Relaxed structures from a DFT study of H2S adsorbed on zinc-blende ZnS(110), with one H2S for each top Zn, a third of them split into SH and H

They can include metastable forms and reference structures, such as a clean host or a free molecule. Learned potentials proposed many of the starting structures, and made any amorphous part.

A slab (H14S37Zn30), relaxed in r2SCAN+rVV10 with the first 24 atoms held:
81
Lattice="11.3905 0 0 0 10.7391 0 0 0 27" pbc="T T F"
S 1.895 3.932 5.009
S 5.694 3.935 5.002
S 9.492 3.94 5
S 1.895 9.301 5.009
S 5.688 9.309 5
S 9.487 9.304 5.002
Zn 0.001 4.998 5.58
Zn 3.793 4.993 5.576
Zn 7.592 4.996 5.572
Zn 3.789 10.368 5.58
Zn 7.589 10.366 5.572
Zn 11.387 10.363 5.576
Zn 5.689 2.686 6.943
Zn 9.492 2.686 6.937
Zn 5.689 8.055 6.937
Zn 9.491 8.056 6.943
Zn 1.89 2.691 6.958
Zn 1.901 8.06 6.958
S 3.791 1.343 7.074
S 7.591 1.341 7.067
S 11.386 1.336 7.069
S -0.001 6.712 7.073
S 3.794 6.706 7.069
S 7.59 6.71 7.067
S 1.896 4.003 8.921
S 5.705 4.014 8.902
S 9.49 3.998 8.917
S 1.883 9.381 8.916
S 5.691 9.364 8.914
S 9.486 9.36 8.926
Zn 3.791 5.351 8.981
Zn 7.613 5.368 8.976
Zn 11.384 5.354 8.982
Zn 3.8 10.715 8.978
Zn 7.593 10.717 8.974
Zn 11.362 10.732 8.978
Zn 5.691 2.606 10.732
S 11.376 1.362 10.838
S 7.597 6.726 10.85
Zn 1.897 7.979 10.756
S 3.782 1.329 10.854
S 7.601 1.31 10.871
Zn 1.896 2.729 10.874
Zn 9.466 2.725 10.87
S 3.804 6.699 10.861
S 11.377 6.683 10.881
Zn 5.689 8.098 10.874
Zn 9.51 8.096 10.889
S 5.621 4.127 12.566
S 1.962 9.524 12.576
Zn 11.348 5.179 12.664
Zn 7.685 5.329 12.675
Zn 7.659 10.559 12.669
Zn 11.289 10.722 12.678
Zn 4.021 0.098 12.816
S 1.86 3.925 12.821
S 9.437 3.908 12.849
Zn 3.57 5.439 12.813
S 5.741 9.318 12.817
S 9.553 9.277 12.866
H 5.521 3.297 13.628
H 1.963 8.756 13.686
H 0.673 2.469 13.983
H 6.911 7.787 14.013
H 8.24 2.3 14.156
H 4.247 7.734 14.178
H 10.897 7.656 14.243
S 0.158 1.373 14.64
H 6.417 1.563 14.645
S 7.724 1.169 14.723
S 3.972 1.367 14.714
S 11.338 6.473 14.746
S 3.686 6.644 14.747
S 7.424 6.693 14.667
H 1.28 6.788 14.684
H 1.42 0.956 14.922
H 6.157 6.28 14.963
H 4.518 0.394 15.467
H 2.382 8.328 16.288
S 1.487 9.272 16.649
H 2.421 10.239 16.625

A slab (H14S37Zn30), relaxed in r2SCAN+rVV10 with the first 24 atoms held:
81
Lattice="11.3905 0 0 0 10.7391 0 0 0 27" pbc="T T F"
S 1.895 3.932 5.009
S 5.694 3.935 5.002
S 9.492 3.94 5
S 1.895 9.301 5.009
S 5.688 9.309 5
S 9.487 9.304 5.002
Zn 0.001 4.998 5.58
Zn 3.793 4.993 5.576
Zn 7.592 4.996 5.572
Zn 3.789 10.368 5.58
Zn 7.589 10.366 5.572
Zn 11.387 10.363 5.576
Zn 5.689 2.686 6.943
Zn 9.492 2.686 6.937
Zn 5.689 8.055 6.937
Zn 9.491 8.056 6.943
Zn 1.89 2.691 6.958
Zn 1.901 8.06 6.958
S 3.791 1.343 7.074
S 7.591 1.341 7.067
S 11.386 1.336 7.069
S -0.001 6.712 7.073
S 3.794 6.706 7.069
S 7.59 6.71 7.067
S 1.896 4.003 8.921
S 5.705 4.013 8.902
S 9.491 3.999 8.917
S 1.882 9.383 8.912
S 5.691 9.364 8.914
S 9.485 9.359 8.928
Zn 3.791 5.351 8.981
Zn 7.612 5.368 8.977
Zn 11.385 5.355 8.983
Zn 3.8 10.716 8.978
Zn 7.592 10.717 8.974
Zn 11.36 10.732 8.978
Zn 5.686 2.608 10.735
Zn 1.897 7.98 10.748
S 11.377 1.361 10.839
S 3.779 1.327 10.857
S 7.599 1.314 10.869
Zn 1.896 2.731 10.875
Zn 9.465 2.726 10.869
S 3.804 6.7 10.859
S 7.596 6.724 10.853
S 11.378 6.682 10.884
Zn 5.689 8.096 10.873
Zn 9.511 8.092 10.891
S 5.609 4.13 12.567
S 1.965 9.517 12.576
Zn 11.348 5.184 12.676
Zn 7.674 5.326 12.679
Zn 7.664 10.562 12.663
Zn 11.293 10.714 12.672
Zn 4.027 0.093 12.816
S 1.859 3.926 12.824
S 9.433 3.91 12.847
Zn 3.56 5.457 12.826
S 5.748 9.319 12.815
S 9.553 9.276 12.868
H 5.503 3.297 13.627
H 1.975 8.712 13.661
H 0.713 2.466 13.976
H 6.906 7.787 14.015
H 8.284 2.304 14.137
H 4.24 7.753 14.166
H 10.855 7.638 14.269
S 0.165 1.379 14.631
H 6.453 1.599 14.633
S 7.749 1.182 14.713
S 3.98 1.359 14.719
S 3.649 6.682 14.74
S 7.395 6.683 14.673
S 11.301 6.453 14.76
H 1.235 6.803 14.757
H 1.413 0.94 14.939
H 6.116 6.29 14.95
H 4.599 0.421 15.461
H 2.713 9.969 16.177
S 1.716 9.198 16.651
H 1.103 10.261 17.202

A slab (H14S37Zn30), relaxed in r2SCAN+rVV10 with the first 24 atoms held:
81
Lattice="11.3905 0 0 0 10.7391 0 0 0 27" pbc="T T F"
S 1.895 3.932 5.009
S 5.694 3.935 5.002
S 9.492 3.94 5
S 1.895 9.301 5.009
S 5.688 9.309 5
S 9.487 9.304 5.002
Zn 0.001 4.998 5.58
Zn 3.793 4.993 5.576
Zn 7.592 4.996 5.572
Zn 3.789 10.368 5.58
Zn 7.589 10.366 5.572
Zn 11.387 10.363 5.576
Zn 5.689 2.686 6.943
Zn 9.492 2.686 6.937
Zn 5.689 8.055 6.937
Zn 9.491 8.056 6.943
Zn 1.89 2.691 6.958
Zn 1.901 8.06 6.958
S 3.791 1.343 7.074
S 7.591 1.341 7.067
S 11.386 1.336 7.069
S -0.001 6.712 7.073
S 3.794 6.706 7.069
S 7.59 6.71 7.067
S 1.896 4.004 8.923
S 5.703 4.014 8.901
S 9.49 4.002 8.916
S 1.883 9.381 8.916
S 5.692 9.363 8.915
S 9.487 9.357 8.927
Zn 3.789 5.354 8.982
Zn 7.61 5.366 8.974
Zn 11.386 5.357 8.984
Zn 3.801 10.715 8.978
Zn 7.593 10.716 8.975
Zn 11.362 10.729 8.974
Zn 5.691 2.609 10.733
S 11.376 1.367 10.827
S 7.592 6.721 10.849
Zn 1.896 7.989 10.762
S 3.784 1.329 10.853
S 7.602 1.311 10.871
Zn 1.901 2.729 10.876
Zn 9.464 2.728 10.867
S 3.799 6.701 10.865
S 11.383 6.679 10.89
Zn 5.686 8.098 10.876
Zn 9.509 8.082 10.885
S 5.625 4.127 12.568
S 1.956 9.546 12.582
Zn 11.36 5.168 12.675
Zn 7.688 5.327 12.677
Zn 7.657 10.56 12.671
Zn 11.264 10.72 12.653
Zn 4.028 0.116 12.826
S 1.868 3.908 12.837
S 9.442 3.908 12.848
Zn 3.572 5.43 12.813
S 5.737 9.32 12.817
S 9.544 9.264 12.86
H 5.508 3.285 13.623
H 1.962 8.758 13.677
H 0.845 2.355 14.044
H 6.907 7.786 14.012
H 8.265 2.298 14.15
H 4.267 7.732 14.154
H 10.893 7.656 14.221
S 0.024 1.398 14.607
H 6.43 1.578 14.624
S 7.734 1.173 14.715
S 4.014 1.401 14.709
S 11.339 6.485 14.749
S 3.684 6.659 14.735
S 7.43 6.695 14.666
H 1.28 6.806 14.687
H 6.169 6.275 14.974
H 1.057 0.705 15.137
H 4.615 0.451 15.45
H 2.497 8.417 16.196
H 2.656 10.32 16.564
S 1.713 9.375 16.738
